Relaxed point defects in Zn8Se7S (F-43m)

Each is one defect in a periodic cell, named by the atoms that it adds and removes. Nearby atoms may have rearranged, and its site needn't be the most stable one. Unless it was free, the lattice is the bulk crystal's, which may come from another functional.

Sb in place of one Se atom (S4SbSe27Zn32, charge +1, atomic moments summing to 1.2 μB), relaxed in r2SCAN:
64
Lattice="0 11.2632 0 -11.2632 0 0 0 0 11.2632" pbc="T T T"
Se -2.825 2.814 0.028
S -0.006 5.632 0.003
Se -8.451 8.442 0.028
Se -2.857 8.408 0.005
Sb -0.024 11.241 0.022
S -5.635 11.261 0.001
Zn -4.275 1.349 1.384
Zn -7.023 4.245 1.423
Zn -1.374 4.29 1.37
Zn -9.917 6.992 1.383
Zn -4.239 7.027 1.427
Zn -6.975 9.892 1.371
Zn -9.7 1.565 1.492
Zn -1.493 9.773 1.492
Se -5.632 2.813 2.816
Se -0.032 2.815 2.821
Se -8.455 5.636 2.817
Se -2.83 5.615 2.827
Se -5.651 8.435 2.828
Se -8.45 11.235 2.821
Se -0.007 8.407 2.855
Se -2.858 11.259 2.855
Zn -7.038 1.419 4.221
Zn -9.847 4.228 4.221
Zn -1.431 7.026 4.236
Zn -4.24 9.835 4.236
Zn -1.387 1.349 4.271
Zn -4.274 4.261 4.268
Zn -7.007 6.993 4.269
Zn -9.917 9.88 4.27
Se -5.634 0.002 5.631
Se -8.446 2.82 5.627
Se -2.821 2.813 5.625
S -5.637 5.629 5.634
Se -0.001 5.632 5.631
Se -8.455 8.446 5.626
Se -2.831 8.436 5.647
S -0.006 11.26 5.631
Zn -9.895 1.373 6.967
Zn -4.223 1.421 7.034
Zn -1.43 4.247 7.015
Zn -6.998 4.27 6.993
Zn -9.847 7.042 7.035
Zn -4.273 6.995 7.001
Zn -7.022 9.839 7.016
Zn -1.375 9.893 6.973
Se -8.401 0.037 8.397
Se -5.63 2.822 8.442
Se -11.231 2.867 8.395
Se -8.446 5.635 8.443
Se -2.82 5.637 8.45
Se -5.632 8.446 8.45
Se -0.031 8.441 8.446
Se -2.826 11.236 8.448
Zn -1.492 1.566 9.697
Zn -9.7 9.772 9.697
Zn -4.222 4.229 9.843
Zn -7.038 7.042 9.844
Zn -6.97 1.373 9.889
Zn -9.895 4.295 9.89
Zn -1.387 6.992 9.913
Zn -4.275 9.878 9.913
Se -8.403 2.864 11.225
Se -5.634 5.631 11.261

Sb in place of one Se atom (S4SbSe27Zn32, charge +3), loosely relaxed in r2SCAN:
64
Lattice="0 11.2632 0 -11.2632 0 0 0 0 11.2632" pbc="T T T"
S -5.594 0.064 0.033
Se -8.442 8.448 0.071
Se -5.505 5.291 0.259
Zn -4.046 1.429 1.169
Zn -1.236 4.152 1.229
Zn -7.619 4.522 1.196
Zn -9.918 1.339 1.419
Zn -9.98 7.048 1.375
Zn -6.92 9.912 1.36
Zn -1.476 9.855 1.4
Zn -4.179 7.083 1.458
Sb -4.977 3.67 2.333
Se -2.875 5.376 2.743
Se -2.856 0.044 2.787
Se -0.012 2.772 2.812
Se -5.642 8.417 2.816
Se -0.099 8.427 2.818
Se -8.474 11.189 2.785
Se -8.576 5.737 2.923
Zn -1.373 1.335 4.234
Zn -9.915 4.168 4.219
Zn -4.221 9.851 4.16
Zn -7.031 7.093 4.304
Zn -9.962 9.856 4.263
Zn -1.327 7.103 4.388
Zn -7.357 1.069 4.517
Zn -4.246 4.529 4.77
S -0.014 0.003 5.618
Se -2.871 2.784 5.627
Se -8.418 2.852 5.622
Se -2.861 8.444 5.628
Se -5.605 11.226 5.637
Se -0.034 5.562 5.661
Se -8.501 8.465 5.66
S -5.739 5.804 5.818
Zn -9.859 1.342 6.966
Zn -9.881 7.012 7.041
Zn -1.342 9.859 6.971
Zn -4.23 1.38 7.085
Zn -6.991 4.249 7.06
Zn -1.461 4.191 7.078
Zn -4.25 7.096 7.114
Zn -7.057 9.849 7.061
Se -11.215 2.793 8.364
Se -0.002 8.425 8.441
Se -2.815 11.186 8.407
Se -5.64 2.796 8.453
Se -8.484 5.574 8.471
Se -2.829 5.652 8.462
Se -5.626 8.502 8.528
Se -8.449 11.262 8.461
Zn -7.315 7.272 9.626
Zn -1.252 1.252 9.681
Zn -4.102 4.094 9.778
Zn -9.839 9.815 9.843
Zn -6.969 1.337 9.869
Zn -9.952 4.218 9.883
Zn -1.35 6.999 9.88
Zn -4.239 9.941 9.956
Se -2.568 2.739 11.043
S -11.238 5.641 11.245
Se -8.505 2.729 11.253
Se -2.832 8.405 11.254
Se -11.26 11.175 11.258

Sb in place of one Se atom (S4SbSe27Zn32, atomic moments summing to 0.6 μB), relaxed in r2SCAN:
64
Lattice="0 11.2632 0 -11.2632 0 0 0 0 11.2632" pbc="T T T"
Se -2.887 2.877 0.017
Se -5.636 5.631 0.004
S -0.007 5.634 0
Se -8.39 8.38 0.018
S -5.632 11.26 0
Zn -4.264 1.364 1.372
Zn -7.029 4.238 1.415
Zn -1.39 4.282 1.358
Zn -9.904 7.003 1.372
Zn -4.235 7.031 1.419
Zn -6.983 9.877 1.359
Zn -9.727 1.536 1.459
Zn -1.474 9.792 1.463
Se -5.639 2.811 2.818
Se -0.03 2.816 2.812
Se -8.456 5.628 2.818
Se -2.828 5.625 2.831
Se -5.641 8.439 2.832
Se -0.007 8.409 2.848
Se -8.448 11.235 2.815
Se -2.857 11.261 2.847
Zn -7.043 1.411 4.222
Zn -9.853 4.22 4.221
Zn -1.421 7.037 4.236
Zn -4.228 9.845 4.235
Zn -1.386 1.351 4.263
Zn -4.273 4.259 4.263
Zn -7.008 6.994 4.263
Zn -9.916 9.88 4.263
Se -5.633 0.001 5.627
Se -8.46 2.805 5.632
Se -2.823 2.815 5.623
S -5.639 5.628 5.631
Se -0.001 5.631 5.627
Se -8.453 8.443 5.624
S -0.008 11.259 5.634
Se -2.817 8.448 5.653
Zn -9.904 1.363 7.003
Zn -4.219 1.411 7.04
Zn -1.42 4.24 7.021
Zn -7.007 4.26 6.985
Zn -9.855 7.045 7.04
Zn -4.267 7 6.996
Zn -7.026 9.847 7.02
Zn -1.367 9.9 7.012
Se -8.409 0.006 8.406
Se -5.639 2.82 8.431
Se 0.001 2.857 8.406
Se -8.447 5.627 8.432
Se -2.82 5.644 8.439
Se -5.623 8.448 8.439
Se -2.817 0.006 8.456
Se -11.259 8.451 8.457
Zn -1.465 1.548 9.836
Zn -4.247 4.252 9.83
Zn -7.015 7.02 9.83
Zn -9.715 9.803 9.837
Zn -6.982 1.357 9.873
Zn -9.911 4.284 9.872
Zn -1.374 7.008 9.894
Zn -4.258 9.893 9.894
Se -8.409 2.858 11.215
Sb -0.036 11.234 11.236
Se -2.855 8.411 11.258

Sb in place of one Se atom (S4SbSe27Zn32, charge +2, atomic moments summing to 1.8 μB), relaxed in r2SCAN:
64
Lattice="0 11.2632 0 -11.2632 0 0 0 0 11.2632" pbc="T T T"
Se -2.844 2.838 0.029
Se -5.636 5.631 0.002
S -0.005 5.629 0.001
Se -8.429 8.423 0.03
S -5.636 11.261 0.001
Zn -4.298 1.372 1.363
Zn -7.032 4.234 1.425
Zn -1.372 4.296 1.369
Zn -9.895 6.968 1.363
Zn -4.229 7.036 1.416
Zn -6.97 9.895 1.37
Zn -9.695 1.57 1.576
Zn -1.608 9.66 1.598
Se -2.83 0.04 2.826
Se -5.628 2.819 2.82
Se -0.031 2.838 2.84
Se -8.447 5.638 2.82
Se -2.819 5.633 2.816
Se -11.228 8.436 2.826
Se -5.632 8.447 2.816
Se -8.428 11.235 2.841
Zn -7.027 1.438 4.237
Zn -9.829 4.241 4.236
Zn -1.418 7.035 4.227
Zn -4.229 9.848 4.227
Zn -1.364 1.372 4.294
Zn -4.267 4.277 4.263
Zn -6.989 6.999 4.264
Zn -9.895 9.901 4.294
Se -8.45 2.818 5.642
Se -2.823 2.818 5.623
S -5.635 5.631 5.632
Se -0.006 5.63 5.632
Se -8.447 8.444 5.623
Se -2.819 8.447 5.629
Se -5.636 11.26 5.631
S -0.004 11.261 5.635
Zn -9.898 1.369 6.974
Zn -4.241 1.438 7.021
Zn -1.429 4.233 7.028
Zn -6.994 4.273 6.991
Zn -9.829 7.027 7.021
Zn -4.268 7 6.985
Zn -7.033 9.839 7.029
Zn -1.372 9.894 6.967
Se -8.438 0.026 8.435
Se -11.242 2.828 8.434
Se -5.645 2.817 8.446
Se -8.45 5.622 8.446
Se -2.824 5.638 8.442
Se -5.629 8.443 8.443
Se -0.032 8.422 8.424
Se -2.845 11.235 8.424
Zn -1.582 1.57 9.693
Zn -9.696 9.685 9.693
Zn -4.24 4.241 9.825
Zn -7.027 7.027 9.826
Zn -6.976 1.368 9.894
Zn -9.898 4.289 9.894
Zn -1.366 6.967 9.889
Zn -4.298 9.901 9.889
Sb -11.251 0.016 11.249
Se -8.436 2.83 11.236
Se -2.832 8.434 11.22

Sb in place of one Se atom (S8SbSe55Zn64, charge -1), relaxed in r2SCAN:
128
Lattice="-11.2632 0 11.2632 0 11.2632 11.2632 -11.2632 11.2632 0" pbc="T T T"
Se -2.817 2.817 0.003
Se -5.632 5.632 0
Se -8.447 8.448 0.005
Se -2.817 0.004 2.815
Se -5.626 2.816 2.816
Se -0.001 2.816 2.816
Se -8.449 5.64 2.816
Se -2.816 5.629 2.816
Se -11.258 8.448 2.809
Se -5.636 8.454 2.816
Se -8.485 11.218 2.82
Zn -4.261 4.263 4.265
Zn -6.997 7.006 4.261
Zn -9.906 9.882 4.259
Zn -12.628 12.632 4.261
Se -5.633 0.001 5.631
Se -8.449 2.816 5.64
Se -2.817 2.817 5.628
Se -11.26 5.634 5.632
S -5.631 5.633 5.633
Se -0.002 5.635 5.633
Se -8.449 8.444 5.628
Se -14.076 8.45 5.639
Se -2.816 8.45 5.636
S -11.268 11.262 5.633
Se -5.643 11.231 5.664
Se -8.486 14.078 5.678
Zn -6.997 4.259 7.008
Zn -9.85 7.038 7.04
Zn -4.257 7.002 7.002
Zn -12.633 9.895 6.997
Zn -9.906 12.632 7.011
Zn -12.672 15.488 7.045
Zn -7.036 9.839 7.053
Zn -15.487 12.674 7.05
Se -8.449 0.005 8.447
Se -11.258 2.81 8.447
Se -14.076 5.64 8.448
Se -8.448 5.629 8.444
Se -2.815 5.64 8.446
Se -16.897 8.448 8.447
Se -11.268 8.449 8.446
Se -5.619 8.448 8.447
Se -0.007 8.449 8.448
Se -14.076 11.256 8.444
Se -2.816 11.26 8.445
Se -11.257 14.086 8.447
Se -5.637 14.08 8.441
Se -8.449 16.893 8.449
Se -8.449 11.268 8.451
Se -16.899 14.08 8.455
Zn -7.036 7.052 9.841
Zn -12.663 12.679 9.843
Zn -9.905 4.256 9.884
Zn -12.633 6.996 9.896
Zn -15.529 9.879 9.881
Zn -9.85 9.853 9.855
Zn -4.256 9.891 9.891
Zn -18.261 12.627 9.913
Zn -6.997 12.633 9.888
Zn -15.482 15.484 9.875
Zn -9.897 15.531 9.892
Zn -12.633 18.262 9.895
Se -8.483 2.82 11.219
Se -5.64 5.665 11.23
S -16.89 11.222 11.222
Se -14.043 14.077 11.237
Se -11.264 0.001 11.261
S -11.267 5.634 11.26
Se -14.075 8.445 11.255
Se -2.815 8.45 11.256
Se -8.448 8.451 11.267
Se -11.259 11.263 11.261
S -5.631 11.262 11.262
Se -8.449 14.08 11.255
S -11.26 16.899 11.26
Zn -12.626 4.26 12.633
Zn -9.905 7.008 12.635
Zn -18.26 9.911 12.629
Zn -6.997 9.886 12.634
Zn -15.508 12.603 12.605
Zn -4.261 12.628 12.63
Zn -18.344 15.512 12.644
Zn -12.647 15.529 12.628
Zn -9.896 18.265 12.626
Zn -15.487 7.048 12.675
Zn -12.661 9.841 12.681
Zn -21.095 12.672 12.673
Zn -9.858 12.675 12.677
Zn -7.045 15.483 12.673
Zn -15.483 18.281 12.671
Zn -12.671 21.112 12.668
Se -8.483 5.677 14.076
Se -11.257 8.447 14.085
Se -5.636 8.44 14.078
Se -14.043 11.237 14.073
Se -8.449 11.256 14.079
Sb -16.894 14.079 14.076
Se -11.275 14.08 14.079
Se -14.045 16.921 14.082
Zn -12.673 7.044 15.49
Zn -15.484 9.874 15.484
Zn -9.898 9.891 15.533
Zn -18.347 12.645 15.513
Zn -12.649 12.628 15.529
Zn -7.046 12.672 15.485
Zn -21.096 15.485 15.486
Zn -9.859 15.48 15.482
Zn -18.263 18.245 15.531
Zn -12.664 18.313 15.476
Zn -15.488 21.106 15.483
Zn -15.513 15.553 15.551
Se -8.45 8.45 16.892
S -11.263 11.262 16.897
Se -14.047 14.086 16.917
S -16.893 16.936 16.935
Zn -18.262 15.529 18.247
Zn -12.633 9.894 18.264
Zn -9.898 12.624 18.267
Zn -15.484 12.672 18.281
Zn -12.664 15.473 18.313
Zn -21.117 18.305 18.307
Zn -15.53 18.274 18.276
Zn -18.311 21.114 18.307
Zn -12.673 12.667 21.112
Zn -15.487 15.482 21.108
Zn -18.31 18.305 21.116
Zn -21.116 21.114 21.116
